Relaxed structures: I41md TaP(001) on P4/nmm BiOF(001)

5 cells of TaP(001) on 4 of BiOF(001), with [120] along [100]; the film is strained by +0.5% and +0.5% in the plane and −0.3% along its normal. The learned potential PET-MAD placed the film on the substrate, for up to three pairs of terminations. DFT then relaxed up to 6 Å on each side of the interface, with the rest of the substrate held and the rest of the film rigid, and the same atoms of each slab alone.

The strained slab of I41md TaP(001) alone (25 P and 25 Ta atoms), relaxed in r2SCAN+rVV10:
50
Lattice="7.4578 0 0 0 7.4578 0 0 0 25.6" pbc="T T F"
Ta 6.179 0.234 6.684
Ta 1.703 1.725 6.684
Ta 4.687 3.216 6.685
Ta 0.213 4.709 6.685
Ta 3.193 6.2 6.685
P 3.941 0.979 7.446
P 6.924 2.471 7.447
P 2.45 3.962 7.447
P 5.432 5.455 7.445
P 0.957 6.946 7.448
Ta 2.45 0.233 9.373
Ta 5.433 1.725 9.372
Ta 0.958 3.216 9.373
Ta 3.941 4.708 9.372
Ta 6.924 6.2 9.372
P 0.212 0.979 10.314
P 3.196 2.471 10.313
P 6.178 3.962 10.313
P 1.704 5.454 10.314
P 4.687 6.945 10.313
Ta 3.941 0.979 12.196
Ta 6.924 2.471 12.196
Ta 2.45 3.963 12.196
Ta 5.433 5.454 12.196
Ta 0.958 6.946 12.196
P 6.179 0.233 13.132
P 1.705 1.724 13.132
P 4.688 3.216 13.132
P 0.213 4.707 13.132
P 3.196 6.199 13.132
Ta 0.217 0.973 15.004
Ta 3.201 2.464 15.004
Ta 6.184 3.956 15.004
Ta 1.709 5.447 15.004
Ta 4.692 6.939 15.004
P 2.456 0.227 15.962
P 5.439 1.719 15.962
P 0.964 3.21 15.962
P 3.947 4.702 15.962
P 6.93 6.194 15.962
Ta 6.186 0.226 17.9
Ta 1.711 1.717 17.9
Ta 4.694 3.209 17.9
Ta 0.22 4.7 17.9
Ta 3.203 6.192 17.9
P 3.946 0.971 18.801
P 6.929 2.463 18.801
P 2.455 3.954 18.801
P 5.438 5.446 18.801
P 0.963 6.937 18.801
